Relaxed point defects in CoIr8 (I4/mmm)

Each is one defect in a periodic cell, named by the atoms that it adds and removes. Nearby atoms may have rearranged, and its site needn't be the most stable one. Unless it was free, the lattice is the bulk crystal's, which may come from another functional.

One Co vacancy (Co7Ir64, net moment 0.8 μB), relaxed in r2SCAN:
71
Lattice="0 -8.0963 -7.6387 8.0963 0 -7.6387 16.1926 -16.1926 -15.2773" pbc="T T T"
Ir 22.945 -22.945 -28.656
Ir 21.596 -21.596 -26.746
Co 20.241 -20.241 -24.84
Ir 18.893 -18.893 -22.916
Ir 14.828 -20.241 -21.005
Ir 17.557 -20.241 -21.005
Ir 20.241 -17.557 -21.005
Ir 14.847 -17.538 -21.007
Ir 17.538 -17.538 -21.007
Ir 14.847 -14.847 -21.007
Ir 17.538 -14.847 -21.007
Ir 20.241 -14.828 -21.005
Ir 13.499 -18.886 -19.086
Ir 16.193 -18.875 -19.096
Ir 13.51 -16.193 -19.096
Co 16.193 -16.193 -19.09
Ir 18.875 -16.193 -19.096
Ir 13.499 -13.499 -19.086
Ir 16.193 -13.51 -19.096
Ir 18.886 -13.499 -19.086
Ir 12.144 -17.557 -17.188
Ir 14.849 -17.536 -17.176
Ir 12.144 -14.828 -17.188
Ir 14.849 -14.849 -17.176
Ir 17.536 -14.849 -17.176
Co 12.144 -12.144 -17.201
Ir 14.828 -12.144 -17.188
Ir 17.557 -12.144 -17.188
Ir 10.795 -16.193 -15.277
Ir 13.525 -16.193 -15.277
Ir 10.797 -13.492 -15.277
Ir 13.506 -13.506 -15.277
Ir 16.193 -13.525 -15.277
Ir 10.783 -10.783 -15.277
Ir 13.492 -10.797 -15.277
Ir 16.193 -10.795 -15.277
Ir 6.732 -12.144 -13.366
Ir 9.461 -12.144 -13.366
Co 12.144 -12.144 -13.354
Ir 12.144 -9.461 -13.366
Ir 6.753 -9.44 -13.378
Ir 9.44 -9.44 -13.378
Ir 9.44 -6.753 -13.378
Ir 12.144 -6.732 -13.366
Ir 5.403 -10.79 -11.469
Ir 8.096 -10.779 -11.459
Ir 10.79 -10.79 -11.469
Ir 5.414 -8.096 -11.459
Co 8.096 -8.096 -11.465
Ir 10.779 -8.096 -11.459
Ir 8.096 -5.414 -11.459
Ir 10.79 -5.403 -11.469
Ir 4.048 -9.461 -9.55
Ir 6.751 -9.442 -9.548
Ir 9.442 -9.442 -9.548
Ir 6.751 -6.751 -9.548
Ir 9.442 -6.751 -9.548
Ir 4.048 -6.732 -9.55
Ir 6.732 -4.048 -9.55
Ir 9.461 -4.048 -9.55
Ir 2.668 -8.096 -7.639
Ir 5.397 -8.096 -7.639
Co 8.096 -8.096 -7.639
Ir 2.687 -5.409 -7.639
Ir 5.396 -5.396 -7.639
Ir 8.096 -5.397 -7.639
Ir 5.409 -2.687 -7.639
Ir 8.096 -2.668 -7.639
Co 4.048 -4.048 -5.715
Ir 2.693 -2.693 -3.809
Ir 1.344 -1.344 -1.899

One Ir vacancy (Co8Ir63, net moment 0.1 μB), relaxed in r2SCAN:
71
Lattice="0 -8.0963 -7.6387 8.0963 0 -7.6387 16.1926 -16.1926 -15.2773" pbc="T T T"
Ir 22.94 -22.942 -28.648
Ir 21.573 -21.598 -26.722
Co 20.239 -20.237 -24.827
Ir 16.21 -21.616 -22.916
Ir 18.892 -18.913 -22.916
Ir 14.831 -20.24 -20.987
Ir 17.556 -20.244 -21.004
Ir 20.237 -17.555 -21.003
Ir 14.843 -17.536 -21.005
Ir 17.542 -17.54 -21.003
Ir 14.843 -14.849 -21.005
Ir 17.542 -14.845 -21.003
Ir 20.237 -14.831 -21.003
Ir 13.477 -18.884 -19.11
Ir 16.2 -18.86 -19.083
Ir 13.508 -16.193 -19.101
Co 16.187 -16.193 -19.101
Ir 18.882 -16.193 -19.076
Ir 13.477 -13.501 -19.11
Ir 16.2 -13.525 -19.083
Ir 18.893 -13.492 -19.089
Ir 12.141 -17.555 -17.19
Ir 14.844 -17.539 -17.184
Ir 17.557 -14.873 -17.158
Ir 12.141 -14.831 -17.19
Ir 14.844 -14.846 -17.184
Co 12.143 -12.148 -17.188
Ir 14.831 -12.144 -17.207
Ir 17.556 -12.148 -17.19
Ir 10.781 -16.193 -15.277
Ir 13.512 -16.193 -15.277
Ir 10.796 -13.473 -15.277
Ir 13.492 -13.49 -15.277
Ir 8.113 -10.769 -15.277
Ir 13.485 -10.787 -15.277
Ir 16.19 -10.787 -15.277
Ir 10.794 -10.746 -15.277
Ir 9.46 -12.141 -13.365
Co 12.143 -12.148 -13.366
Ir 6.748 -9.443 -13.37
Ir 9.46 -9.416 -13.396
Ir 12.128 -9.438 -13.405
Ir 9.46 -6.776 -13.396
Ir 12.128 -6.754 -13.405
Ir 6.734 -12.145 -13.348
Ir 8.104 -10.764 -11.472
Ir 10.796 -10.796 -11.466
Ir 5.411 -8.096 -11.453
Co 8.091 -8.096 -11.453
Ir 10.786 -8.096 -11.478
Ir 8.104 -5.428 -11.472
Ir 10.796 -5.396 -11.466
Ir 5.381 -10.788 -11.445
Ir 9.446 -9.444 -9.552
Ir 9.446 -6.749 -9.552
Ir 6.734 -4.049 -9.568
Ir 9.46 -4.044 -9.551
Ir 4.031 -9.438 -9.511
Ir 6.747 -9.44 -9.549
Ir 4.031 -6.754 -9.511
Ir 6.747 -6.752 -9.549
Co 0.013 -8.096 -7.639
Ir 5.38 -8.096 -7.639
Co 8.081 -8.096 -7.639
Ir 2.698 -5.447 -7.639
Ir 5.389 -5.406 -7.639
Ir 8.093 -5.405 -7.639
Ir 5.396 -2.703 -7.639
Co 4.047 -4.044 -5.728
Ir 2.7 -2.7 -3.812
Ir 1.364 -1.32 -1.881

Cu in place of one Co atom (Co7CuIr64, net moment 0.5 μB), relaxed in r2SCAN:
72
Lattice="0 -8.0963 -7.6387 8.0963 0 -7.6387 16.1926 -16.1926 -15.2773" pbc="T T T"
Ir 22.934 -22.928 -28.631
Ir 21.596 -21.591 -26.741
Co 20.244 -20.239 -24.83
Ir 16.196 -21.583 -22.915
Ir 16.196 -18.881 -22.915
Ir 18.897 -18.892 -22.915
Ir 14.83 -20.237 -21.004
Ir 17.562 -20.237 -21.004
Ir 20.242 -17.557 -21.004
Ir 14.85 -17.537 -21.008
Ir 17.542 -17.536 -21.008
Ir 14.85 -14.845 -21.008
Ir 17.542 -14.845 -21.008
Ir 20.242 -14.824 -21.004
Ir 13.5 -18.887 -19.089
Ir 16.196 -18.873 -19.097
Ir 13.514 -16.191 -19.097
Co 16.197 -16.19 -19.098
Ir 18.879 -16.191 -19.098
Ir 13.5 -13.494 -19.089
Ir 16.196 -13.508 -19.098
Ir 18.892 -13.495 -19.089
Ir 12.146 -17.557 -17.187
Ir 14.837 -17.55 -17.198
Ir 12.146 -14.824 -17.186
Ir 14.838 -14.831 -17.198
Ir 17.555 -14.832 -17.198
Co 12.148 -12.142 -17.191
Ir 14.83 -12.14 -17.186
Ir 17.562 -12.14 -17.187
Co 8.1 -16.191 -15.276
Ir 10.791 -16.191 -15.276
Ir 13.493 -16.191 -15.276
Ir 8.099 -13.5 -15.276
Ir 10.801 -13.49 -15.276
Ir 13.498 -13.493 -15.276
Ir 8.1 -10.798 -15.276
Ir 10.797 -10.792 -15.276
Ir 13.495 -10.795 -15.276
Ir 6.734 -12.145 -13.365
Ir 9.466 -12.145 -13.366
Co 12.148 -12.143 -13.36
Ir 6.741 -9.453 -13.354
Ir 9.459 -9.453 -13.354
Ir 12.15 -9.46 -13.365
Ir 9.458 -6.736 -13.354
Ir 12.15 -6.728 -13.365
Ir 5.403 -10.791 -11.463
Ir 8.1 -10.777 -11.455
Ir 10.796 -10.79 -11.463
Ir 5.417 -8.094 -11.455
Co 8.1 -8.094 -11.454
Ir 10.783 -8.094 -11.455
Ir 8.1 -5.411 -11.455
Ir 10.796 -5.398 -11.463
Ir 4.053 -9.46 -9.548
Ir 6.754 -9.44 -9.544
Ir 9.446 -9.44 -9.544
Ir 4.054 -6.728 -9.548
Ir 6.754 -6.749 -9.544
Ir 9.445 -6.749 -9.544
Ir 6.734 -4.049 -9.548
Ir 9.466 -4.048 -9.548
Cu 0.002 -8.095 -7.638
Ir 2.707 -8.094 -7.637
Ir 5.409 -8.094 -7.638
Ir 2.701 -5.397 -7.637
Ir 5.399 -5.393 -7.637
Ir 5.402 -2.696 -7.637
Co 4.052 -4.046 -5.721
Ir 2.699 -2.694 -3.811
Ir 1.363 -1.357 -1.921

Cu in place of one Ir atom (Co8CuIr63, net moment 0.3 μB), relaxed in r2SCAN:
72
Lattice="0 -8.0963 -7.6387 8.0963 0 -7.6387 16.1926 -16.1926 -15.2773" pbc="T T T"
Ir 22.943 -22.939 -28.647
Ir 21.584 -21.593 -26.727
Co 20.245 -20.237 -24.823
Ir 16.204 -21.607 -22.915
Ir 16.197 -18.875 -22.915
Ir 18.895 -18.904 -22.915
Ir 14.835 -20.238 -20.992
Ir 17.561 -20.241 -21.004
Ir 20.242 -17.553 -21.004
Ir 14.847 -17.538 -21.004
Ir 17.547 -17.538 -21.004
Ir 14.847 -14.843 -21.004
Ir 17.547 -14.843 -21.004
Ir 20.242 -14.828 -21.004
Ir 13.488 -18.885 -19.103
Ir 16.201 -18.865 -19.087
Ir 13.512 -16.191 -19.098
Co 16.197 -16.191 -19.096
Ir 18.884 -16.191 -19.084
Ir 13.488 -13.496 -19.103
Ir 16.201 -13.517 -19.087
Ir 18.897 -13.491 -19.091
Ir 12.146 -17.553 -17.187
Ir 14.846 -17.538 -17.182
Ir 17.546 -14.85 -17.183
Ir 12.146 -14.828 -17.187
Ir 14.846 -14.843 -17.182
Co 12.149 -12.145 -17.184
Ir 14.835 -12.142 -17.198
Ir 17.561 -12.145 -17.187
Ir 10.784 -16.19 -15.276
Ir 13.513 -16.19 -15.276
Co 16.183 -16.191 -15.276
Ir 8.101 -13.506 -15.276
Ir 10.799 -13.477 -15.276
Ir 13.496 -13.49 -15.276
Ir 8.108 -10.775 -15.276
Ir 10.803 -10.786 -15.276
Ir 13.497 -10.79 -15.276
Ir 6.738 -12.142 -13.354
Ir 9.464 -12.141 -13.365
Co 12.149 -12.145 -13.368
Ir 12.148 -9.457 -13.378
Ir 6.75 -9.442 -13.37
Ir 9.45 -9.435 -13.369
Ir 9.45 -6.754 -13.369
Ir 12.148 -6.732 -13.378
Ir 8.105 -10.768 -11.465
Ir 10.8 -10.794 -11.461
Ir 5.415 -8.094 -11.454
Co 8.1 -8.095 -11.456
Ir 10.788 -8.094 -11.468
Ir 8.105 -5.42 -11.465
Ir 10.8 -5.394 -11.461
Ir 5.392 -10.789 -11.449
Ir 6.738 -4.046 -9.56
Ir 4.052 -9.457 -9.536
Ir 6.751 -9.441 -9.548
Ir 9.45 -9.442 -9.548
Ir 4.052 -6.732 -9.536
Ir 6.751 -6.747 -9.548
Ir 9.45 -6.747 -9.548
Ir 9.464 -4.044 -9.548
Cu 2.668 -8.094 -7.637
Ir 5.421 -8.094 -7.638
Co 8.092 -8.094 -7.637
Ir 2.707 -5.402 -7.638
Ir 5.4 -5.398 -7.637
Ir 5.4 -2.698 -7.637
Co 4.052 -4.045 -5.729
Ir 2.704 -2.698 -3.814
Ir 1.353 -1.339 -1.906

Sb in place of one Co atom (Co7Ir64Sb, net moment 1.2 μB), relaxed in r2SCAN:
72
Lattice="0 -8.0963 -7.6387 8.0963 0 -7.6387 16.1926 -16.1926 -15.2773" pbc="T T T"
Ir 22.907 -22.907 -28.602
Ir 21.581 -21.581 -26.724
Co 20.241 -20.241 -24.831
Ir 18.891 -18.891 -22.916
Ir 14.826 -20.233 -21.007
Ir 17.559 -20.233 -21.007
Ir 20.233 -17.559 -21.007
Ir 14.845 -17.54 -21.006
Ir 17.54 -17.54 -21.006
Ir 14.845 -14.845 -21.006
Ir 17.54 -14.845 -21.006
Ir 20.233 -14.826 -21.007
Ir 13.485 -18.9 -19.108
Ir 16.193 -18.879 -19.104
Ir 13.506 -16.193 -19.104
Co 16.193 -16.193 -19.104
Ir 18.879 -16.193 -19.104
Ir 13.485 -13.485 -19.108
Ir 16.193 -13.506 -19.104
Ir 18.9 -13.485 -19.108
Ir 12.136 -17.559 -17.186
Ir 14.811 -17.575 -17.23
Ir 12.136 -14.826 -17.186
Ir 14.811 -14.811 -17.23
Ir 17.575 -14.811 -17.23
Co 12.144 -12.144 -17.192
Ir 14.826 -12.136 -17.186
Ir 17.559 -12.136 -17.186
Ir 10.756 -16.193 -15.277
Ir 13.451 -16.193 -15.277
Ir 10.794 -13.494 -15.277
Ir 13.486 -13.486 -15.277
Ir 16.193 -13.451 -15.277
Ir 10.803 -10.803 -15.277
Ir 13.494 -10.794 -15.277
Ir 16.193 -10.756 -15.277
Ir 6.73 -12.153 -13.368
Ir 9.463 -12.153 -13.368
Co 12.144 -12.144 -13.362
Ir 12.153 -9.463 -13.368
Ir 12.153 -6.73 -13.368
Ir 6.714 -9.478 -13.325
Ir 9.478 -9.478 -13.325
Ir 9.478 -6.714 -13.325
Ir 8.096 -10.783 -11.45
Ir 5.41 -8.096 -11.45
Co 8.096 -8.096 -11.45
Ir 10.783 -8.096 -11.45
Ir 8.096 -5.41 -11.45
Ir 5.388 -10.804 -11.447
Ir 10.804 -10.804 -11.447
Ir 10.804 -5.388 -11.447
Ir 4.056 -9.463 -9.548
Ir 6.749 -9.444 -9.549
Ir 9.444 -9.444 -9.549
Ir 4.056 -6.73 -9.548
Ir 6.749 -6.749 -9.549
Ir 9.444 -6.749 -9.549
Ir 6.73 -4.056 -9.548
Ir 9.463 -4.056 -9.548
Ir 2.741 -8.096 -7.639
Ir 5.436 -8.096 -7.639
Co 8.096 -8.096 -7.639
Ir 2.707 -5.39 -7.639
Ir 5.398 -5.398 -7.639
Ir 8.096 -5.436 -7.639
Ir 5.39 -2.707 -7.639
Ir 8.096 -2.741 -7.639
Co 4.048 -4.048 -5.724
Ir 2.708 -2.708 -3.831
Ir 1.382 -1.382 -1.953
Sb 0 0 0

Sb in place of one Ir atom (Co8Ir63Sb, net moment 0.6 μB), relaxed in r2SCAN:
72
Lattice="0 -8.0963 -7.6387 8.0963 0 -7.6387 16.1926 -16.1926 -15.2773" pbc="T T T"
Ir 22.942 -22.942 -28.648
Ir 21.598 -21.584 -26.74
Co 20.288 -20.195 -24.895
Ir 16.199 -18.878 -22.915
Ir 18.889 -18.853 -22.915
Ir 14.822 -20.239 -21.008
Ir 17.534 -20.222 -20.981
Ir 20.25 -17.552 -21.006
Ir 14.846 -17.541 -21.007
Ir 17.54 -17.531 -21.003
Ir 14.855 -14.846 -21.003
Ir 17.547 -14.84 -20.999
Ir 20.241 -14.826 -21.002
Ir 13.496 -18.891 -19.101
Ir 16.194 -18.873 -19.092
Ir 13.514 -16.193 -19.092
Co 16.195 -16.191 -19.101
Ir 18.883 -16.194 -19.097
Ir 13.502 -13.488 -19.09
Ir 16.192 -13.503 -19.097
Ir 18.898 -13.488 -19.096
Ir 12.154 -17.552 -17.185
Ir 14.847 -17.539 -17.199
Ir 17.515 -14.872 -17.229
Ir 12.145 -14.826 -17.189
Ir 14.845 -14.846 -17.181
Co 12.142 -12.149 -17.188
Ir 14.822 -12.143 -17.183
Ir 17.534 -12.126 -17.21
Co 8.1 -16.19 -15.276
Ir 10.781 -16.179 -15.276
Ir 13.508 -16.189 -15.276
Ir 8.111 -13.509 -15.276
Ir 10.8 -13.491 -15.276
Ir 13.482 -13.491 -15.276
Ir 16.153 -13.511 -15.276
Ir 8.102 -10.782 -15.276
Ir 10.799 -10.809 -15.276
Ir 13.492 -10.799 -15.276
Co 8.097 -8.097 -15.276
Ir 10.779 -8.137 -15.276
Ir 6.738 -12.137 -13.368
Ir 9.465 -12.145 -13.363
Co 12.142 -12.149 -13.364
Ir 12.148 -9.468 -13.369
Ir 6.751 -9.443 -13.353
Ir 9.444 -9.445 -13.371
Ir 9.418 -6.776 -13.324
Ir 12.164 -6.756 -13.342
Ir 5.4 -10.794 -11.452
Ir 8.097 -10.776 -11.46
Ir 10.802 -10.789 -11.462
Ir 5.418 -8.097 -11.46
Co 8.099 -8.095 -11.451
Ir 10.787 -8.098 -11.455
Ir 8.096 -5.407 -11.455
Ir 10.802 -5.392 -11.456
Ir 4.068 -6.756 -9.571
Ir 9.451 -6.744 -9.553
Ir 9.465 -4.049 -9.55
Ir 4.052 -9.468 -9.544
Ir 6.749 -9.445 -9.545
Ir 9.444 -9.435 -9.549
Ir 6.759 -6.75 -9.549
Ir 6.738 -4.041 -9.546
Ir 5.413 -8.092 -7.637
Sb 2.734 -5.364 -7.637
Ir 5.437 -5.401 -7.637
Ir 5.402 -2.696 -7.637
Co 4.095 -4.003 -5.657
Ir 2.706 -2.692 -3.812
Ir 1.348 -1.349 -1.904

Bi in place of one Co atom (BiCo7Ir64, net moment 1.1 μB), relaxed in r2SCAN:
72
Lattice="0 -8.0963 -7.6387 8.0963 0 -7.6387 16.1926 -16.1926 -15.2773" pbc="T T T"
Ir 22.894 -22.894 -28.583
Ir 21.578 -21.578 -26.721
Co 20.241 -20.241 -24.829
Ir 18.891 -18.891 -22.916
Ir 14.824 -20.23 -21.007
Ir 17.561 -20.23 -21.007
Ir 20.23 -17.561 -21.007
Ir 14.846 -17.539 -21.006
Ir 17.539 -17.539 -21.006
Ir 14.846 -14.846 -21.006
Ir 17.539 -14.846 -21.006
Ir 20.23 -14.824 -21.007
Ir 13.482 -18.903 -19.111
Ir 16.193 -18.881 -19.107
Ir 13.504 -16.193 -19.107
Co 16.193 -16.193 -19.103
Ir 18.881 -16.193 -19.107
Ir 13.482 -13.482 -19.111
Ir 16.193 -13.504 -19.107
Ir 18.903 -13.482 -19.111
Ir 12.133 -17.561 -17.187
Ir 14.797 -17.588 -17.249
Ir 12.133 -14.824 -17.187
Ir 14.797 -14.797 -17.249
Ir 17.588 -14.797 -17.249
Co 12.144 -12.144 -17.19
Ir 14.824 -12.133 -17.187
Ir 17.561 -12.133 -17.187
Ir 10.748 -16.193 -15.277
Ir 13.416 -16.193 -15.277
Ir 10.795 -13.494 -15.277
Ir 13.486 -13.486 -15.277
Ir 16.193 -13.416 -15.277
Ir 10.802 -10.802 -15.277
Ir 13.494 -10.795 -15.277
Ir 16.193 -10.748 -15.277
Ir 6.728 -12.155 -13.368
Ir 9.465 -12.155 -13.368
Co 12.144 -12.144 -13.365
Ir 12.155 -9.465 -13.368
Ir 12.155 -6.728 -13.368
Ir 6.701 -9.491 -13.305
Ir 9.491 -9.491 -13.305
Ir 9.491 -6.701 -13.305
Co 8.096 -8.096 -11.451
Ir 5.386 -10.807 -11.444
Ir 8.096 -10.785 -11.447
Ir 10.807 -10.807 -11.444
Ir 5.408 -8.096 -11.447
Ir 10.785 -8.096 -11.447
Ir 8.096 -5.408 -11.447
Ir 10.807 -5.386 -11.444
Ir 4.059 -9.465 -9.548
Ir 6.75 -9.443 -9.548
Ir 9.443 -9.443 -9.548
Ir 4.059 -6.728 -9.548
Ir 6.75 -6.75 -9.548
Ir 9.443 -6.75 -9.548
Ir 6.728 -4.059 -9.548
Ir 9.465 -4.059 -9.548
Ir 2.777 -8.096 -7.639
Ir 5.445 -8.096 -7.639
Co 8.096 -8.096 -7.639
Ir 2.706 -5.39 -7.639
Ir 5.398 -5.398 -7.639
Ir 8.096 -5.445 -7.639
Ir 8.096 -2.777 -7.639
Ir 5.39 -2.706 -7.639
Co 4.048 -4.048 -5.726
Ir 2.711 -2.711 -3.833
Ir 1.395 -1.395 -1.972
Bi 0 0 0

Bi in place of one Ir atom (BiCo8Ir63, net moment 0.5 μB), relaxed in r2SCAN:
72
Lattice="0 -8.0963 -7.6387 8.0963 0 -7.6387 16.1926 -16.1926 -15.2773" pbc="T T T"
Ir 22.936 -22.947 -28.65
Ir 21.594 -21.585 -26.743
Co 20.298 -20.183 -24.922
Ir 16.194 -18.881 -22.916
Ir 18.874 -18.808 -22.916
Ir 14.813 -20.24 -21.01
Ir 17.508 -20.208 -20.962
Ir 20.248 -17.552 -21.007
Ir 14.842 -17.543 -21.009
Ir 17.533 -17.527 -21.001
Ir 14.858 -14.853 -21.001
Ir 17.545 -14.84 -20.999
Ir 20.237 -14.825 -21.004
Ir 13.495 -18.89 -19.104
Ir 16.187 -18.871 -19.089
Ir 13.514 -16.198 -19.089
Co 16.189 -16.196 -19.102
Ir 18.88 -16.198 -19.1
Ir 13.498 -13.489 -19.089
Ir 16.187 -13.505 -19.1
Ir 18.895 -13.49 -19.091
Ir 12.151 -17.552 -17.186
Ir 14.843 -17.542 -17.197
Ir 14.84 -14.851 -17.182
Ir 17.498 -14.888 -17.246
Ir 12.141 -14.825 -17.19
Co 12.137 -12.152 -17.189
Ir 14.813 -12.144 -17.184
Ir 17.508 -12.111 -17.232
Ir 10.776 -16.172 -15.277
Ir 13.502 -16.19 -15.277
Ir 8.117 -13.513 -15.277
Ir 10.797 -13.492 -15.277
Ir 13.475 -13.494 -15.277
Ir 16.127 -13.516 -15.277
Ir 8.099 -10.787 -15.277
Ir 10.795 -10.814 -15.277
Ir 13.486 -10.803 -15.277
Ir 10.773 -8.162 -15.277
Co 12.137 -12.152 -13.366
Ir 6.737 -12.137 -13.368
Ir 9.464 -12.148 -13.365
Ir 12.145 -9.476 -13.371
Ir 6.746 -9.446 -13.358
Ir 9.438 -9.449 -13.373
Ir 9.401 -6.791 -13.308
Ir 12.178 -6.781 -13.323
Ir 5.398 -10.794 -11.451
Ir 8.091 -10.775 -11.466
Ir 10.8 -10.791 -11.466
Ir 5.418 -8.102 -11.466
Co 8.093 -8.099 -11.452
Ir 10.784 -8.102 -11.454
Ir 8.091 -5.409 -11.454
Ir 10.799 -5.394 -11.464
Ir 9.436 -9.431 -9.554
Ir 4.081 -6.781 -9.593
Ir 6.762 -6.756 -9.554
Ir 9.449 -6.744 -9.555
Ir 9.464 -4.052 -9.551
Ir 4.049 -9.476 -9.545
Ir 6.746 -9.447 -9.546
Ir 6.737 -4.041 -9.548
Ir 5.408 -8.095 -7.639
Co 8.097 -8.096 -7.639
Ir 5.481 -5.415 -7.639
Bi 2.748 -5.348 -7.639
Ir 5.392 -2.704 -7.639
Co 8.094 -0.002 -7.639
Co 4.105 -3.991 -5.633
Ir 2.703 -2.695 -3.812
Ir 1.342 -1.353 -1.905

Pt in place of one Co atom (Co7Ir64Pt, net moment 0.7 μB), relaxed in r2SCAN:
72
Lattice="0 -8.0963 -7.6387 8.0963 0 -7.6387 16.1926 -16.1926 -15.2773" pbc="T T T"
Ir 22.923 -22.923 -28.617
Ir 21.589 -21.589 -26.736
Co 20.241 -20.241 -24.816
Ir 18.895 -18.895 -22.916
Ir 14.826 -20.236 -21.006
Ir 17.56 -20.236 -21.006
Ir 20.236 -17.56 -21.006
Ir 14.846 -17.539 -21.012
Ir 17.539 -17.539 -21.012
Ir 14.846 -14.846 -21.012
Ir 17.539 -14.846 -21.012
Ir 20.236 -14.826 -21.006
Ir 13.492 -18.893 -19.096
Ir 16.193 -18.877 -19.103
Ir 13.508 -16.193 -19.103
Co 16.193 -16.193 -19.107
Ir 18.877 -16.193 -19.103
Ir 13.492 -13.492 -19.096
Ir 16.193 -13.508 -19.103
Ir 18.893 -13.492 -19.096
Ir 12.14 -17.56 -17.188
Ir 14.827 -17.558 -17.215
Ir 12.14 -14.826 -17.188
Ir 14.827 -14.827 -17.215
Ir 17.558 -14.827 -17.215
Co 12.144 -12.144 -17.177
Ir 14.826 -12.14 -17.188
Ir 17.56 -12.14 -17.188
Ir 10.776 -16.193 -15.277
Ir 13.465 -16.193 -15.277
Ir 10.798 -13.491 -15.277
Ir 13.487 -13.487 -15.277
Ir 16.193 -13.465 -15.277
Ir 10.802 -10.802 -15.277
Ir 13.491 -10.798 -15.277
Ir 16.193 -10.776 -15.277
Ir 6.729 -12.149 -13.367
Ir 9.463 -12.149 -13.367
Co 12.144 -12.144 -13.378
Ir 12.149 -9.463 -13.367
Ir 12.149 -6.729 -13.367
Ir 6.731 -9.462 -13.34
Ir 9.462 -9.462 -13.34
Ir 9.462 -6.731 -13.34
Ir 5.396 -10.797 -11.459
Ir 8.096 -10.781 -11.452
Ir 10.797 -10.797 -11.459
Ir 5.411 -8.096 -11.452
Ir 10.781 -8.096 -11.452
Ir 8.096 -5.411 -11.452
Ir 10.797 -5.396 -11.459
Co 8.096 -8.096 -11.447
Ir 4.053 -9.463 -9.549
Ir 6.75 -9.443 -9.543
Ir 9.443 -9.443 -9.543
Ir 4.053 -6.729 -9.549
Ir 6.75 -6.75 -9.543
Ir 9.443 -6.75 -9.543
Ir 6.729 -4.053 -9.549
Ir 9.463 -4.053 -9.549
Ir 2.727 -8.096 -7.639
Ir 5.416 -8.096 -7.639
Co 8.096 -8.096 -7.639
Ir 2.706 -5.391 -7.639
Ir 5.394 -5.394 -7.639
Ir 8.096 -5.416 -7.639
Ir 5.391 -2.706 -7.639
Ir 8.096 -2.727 -7.639
Co 4.048 -4.048 -5.739
Ir 2.7 -2.7 -3.819
Ir 1.365 -1.365 -1.938
Pt 0 0 0

Pt in place of one Ir atom (Co8Ir63Pt, net moment 0.2 μB), relaxed in r2SCAN:
72
Lattice="0 -8.0963 -7.6387 8.0963 0 -7.6387 16.1926 -16.1926 -15.2773" pbc="T T T"
Ir 22.938 -22.939 -28.647
Ir 21.586 -21.591 -26.731
Co 20.241 -20.239 -24.825
Ir 16.196 -21.606 -22.916
Ir 18.897 -21.571 -22.916
Ir 16.196 -18.875 -22.916
Ir 18.892 -18.899 -22.916
Ir 14.828 -20.242 -21.005
Ir 17.555 -20.24 -21.005
Ir 20.24 -17.556 -21.008
Ir 14.845 -17.544 -21.004
Ir 17.542 -17.541 -21.007
Ir 14.845 -14.842 -21.004
Ir 17.542 -14.844 -21.007
Ir 20.24 -14.829 -21.008
Ir 13.49 -18.89 -19.101
Ir 16.194 -18.874 -19.094
Ir 13.509 -16.193 -19.096
Co 16.193 -16.193 -19.097
Ir 18.879 -16.193 -19.094
Ir 13.49 -13.495 -19.101
Ir 16.194 -13.512 -19.094
Ir 18.892 -13.493 -19.099
Ir 12.144 -17.556 -17.185
Ir 14.842 -17.542 -17.185
Ir 12.144 -14.829 -17.185
Ir 14.842 -14.843 -17.185
Ir 17.532 -14.835 -17.207
Co 12.145 -12.146 -17.186
Ir 14.828 -12.146 -17.188
Ir 17.555 -12.143 -17.188
Ir 10.779 -16.193 -15.277
Ir 13.505 -16.193 -15.277
Co 16.167 -16.193 -15.277
Ir 8.099 -13.51 -15.277
Ir 10.796 -13.486 -15.277
Ir 13.492 -13.494 -15.277
Ir 8.099 -10.78 -15.277
Ir 10.801 -10.815 -15.277
Ir 13.496 -10.792 -15.277
Ir 6.732 -12.143 -13.366
Ir 9.459 -12.146 -13.366
Co 12.145 -12.146 -13.368
Ir 12.153 -9.471 -13.362
Ir 6.745 -9.446 -13.369
Ir 12.153 -6.722 -13.362
Ir 9.436 -9.454 -13.348
Ir 9.436 -6.739 -13.348
Ir 5.394 -10.794 -11.454
Ir 8.097 -10.777 -11.461
Ir 10.796 -10.796 -11.456
Ir 5.413 -8.096 -11.458
Co 8.097 -8.096 -11.457
Ir 10.783 -8.096 -11.46
Ir 8.097 -5.415 -11.461
Ir 10.796 -5.396 -11.456
Ir 4.056 -9.471 -9.554
Ir 6.749 -9.447 -9.55
Ir 4.056 -6.722 -9.554
Ir 6.749 -6.745 -9.55
Ir 9.446 -9.445 -9.547
Ir 9.446 -6.748 -9.547
Ir 6.732 -4.047 -9.549
Ir 9.459 -4.049 -9.55
Pt 2.66 -8.096 -7.639
Ir 5.446 -8.096 -7.639
Co 8.096 -8.096 -7.639
Ir 5.4 -5.4 -7.639
Ir 5.396 -2.699 -7.639
Co 4.049 -4.047 -5.73
Ir 2.7 -2.7 -3.821
Ir 1.339 -1.357 -1.929
